Relaxed surfaces of RhSb2 (P21/c)

Miller indices refer to the conventional cell with roughly a = 6.6 Å, b = 6.6 Å, c = 6.7 Å, beta = 116.8°. A slab's termination, or an adsorbate's site, needn't be the most stable one. Unless it was free, the lattice is the bulk crystal's, which may come from another functional.

A (010) slab with C added as an adsorbate (1 C, 8 Rh and 16 Sb atoms), relaxed in r2SCAN with the first 12 atoms held:
25
Lattice="6.6607 0 0 -2.9761 6.0455 0 0 0 26.0692" pbc="T T F"
Sb 0.083 1.997 5.869
Sb 1.527 5.336 5.978
Rh 4.4 1.749 6.98
Rh -0.614 4.207 7.012
Sb 1.969 0.771 7.676
Sb 3.547 4.108 7.676
Sb 5.146 1.051 9.25
Sb 0.498 3.769 9.257
Rh 0.925 1.286 10.148
Rh 2.805 4.753 10.143
Sb 3.233 2.265 11.03
Sb -1.411 4.982 11.028
Sb 0.093 1.956 12.545
Sb 1.72 5.273 12.521
Rh 4.315 1.715 13.439
Rh -0.61 4.308 13.409
Sb 2.003 0.756 14.323
Sb 3.602 4.048 14.268
Sb 5.093 0.993 15.912
Sb 0.246 3.953 15.936
Rh 0.916 1.328 16.613
Rh 2.777 4.569 16.631
C 1.941 2.851 17.1
Sb -1.488 5.161 17.901
Sb 3.816 2.486 18.106

A (010) slab with C added as an adsorbate (1 C, 8 Rh and 16 Sb atoms), relaxed in r2SCAN with the first 12 atoms held:
25
Lattice="6.6607 0 0 -2.9761 6.0455 0 0 0 26.0692" pbc="T T F"
Sb 0.083 1.997 5.869
Sb 1.527 5.336 5.978
Rh 4.4 1.749 6.98
Rh -0.614 4.207 7.012
Sb 1.969 0.771 7.676
Sb 3.547 4.108 7.676
Sb 5.146 1.051 9.25
Sb 0.498 3.769 9.257
Rh 0.925 1.286 10.148
Rh 2.805 4.753 10.143
Sb 3.233 2.265 11.03
Sb -1.411 4.982 11.028
Sb 0.065 1.971 12.516
Sb 1.749 5.259 12.542
Rh 4.303 1.705 13.447
Rh -0.6 4.321 13.414
Sb 1.969 0.779 14.276
Sb 3.633 4.038 14.31
Sb 5.147 1.02 15.897
Sb 0.26 3.895 15.941
Rh 1.005 1.39 16.621
Rh 2.825 4.637 16.637
C 2.106 2.93 17.117
Sb -1.533 5.022 17.891
Sb 3.272 1.387 18.118

A (010) slab with O added as an adsorbate (1 O, 8 Rh and 16 Sb atoms), relaxed in r2SCAN with the first 12 atoms held:
25
Lattice="6.6607 0 0 -2.9761 6.0455 0 0 0 26.0692" pbc="T T F"
Sb 0.083 1.997 5.869
Sb 1.527 5.336 5.978
Rh 4.4 1.749 6.98
Rh -0.614 4.207 7.012
Sb 1.969 0.771 7.676
Sb 3.547 4.108 7.676
Sb 5.146 1.051 9.25
Sb 0.498 3.769 9.257
Rh 0.925 1.286 10.148
Rh 2.805 4.753 10.143
Sb 3.233 2.265 11.03
Sb -1.411 4.982 11.028
Sb 0.089 1.953 12.544
Sb 1.755 5.282 12.537
Rh 4.281 1.739 13.442
Rh -0.561 4.304 13.406
Sb 2.004 0.729 14.333
Sb 3.668 4.068 14.339
Sb 5.136 1.03 15.801
Sb 0.45 3.816 15.885
Rh 0.889 1.179 16.56
Rh 2.914 4.782 16.598
O 4.372 1.607 17.524
Sb -1.4 5.016 17.698
Sb 2.647 2.534 17.815

A (010) slab (8 Rh and 16 Sb atoms), relaxed in r2SCAN with the first 12 atoms held:
24
Lattice="6.6607 0 0 -2.9761 6.0455 0 0 0 26.0692" pbc="T T F"
Sb 0.083 1.997 5.869
Sb 1.527 5.336 5.978
Rh 4.4 1.749 6.98
Rh -0.614 4.207 7.012
Sb 1.969 0.771 7.676
Sb 3.547 4.108 7.676
Sb 5.146 1.051 9.25
Sb 0.498 3.769 9.257
Rh 0.925 1.286 10.148
Rh 2.805 4.753 10.143
Sb 3.233 2.265 11.03
Sb -1.411 4.982 11.028
Sb 0.076 1.96 12.54
Sb 1.745 5.288 12.541
Rh 4.293 1.731 13.428
Rh -0.562 4.309 13.423
Sb 1.984 0.747 14.314
Sb 3.66 4.073 14.322
Sb 5.039 1.085 15.893
Sb 0.483 3.793 15.895
Rh 0.876 1.185 16.56
Rh 2.914 4.771 16.591
Sb 3.022 2.31 17.596
Sb -1.402 5.022 17.705
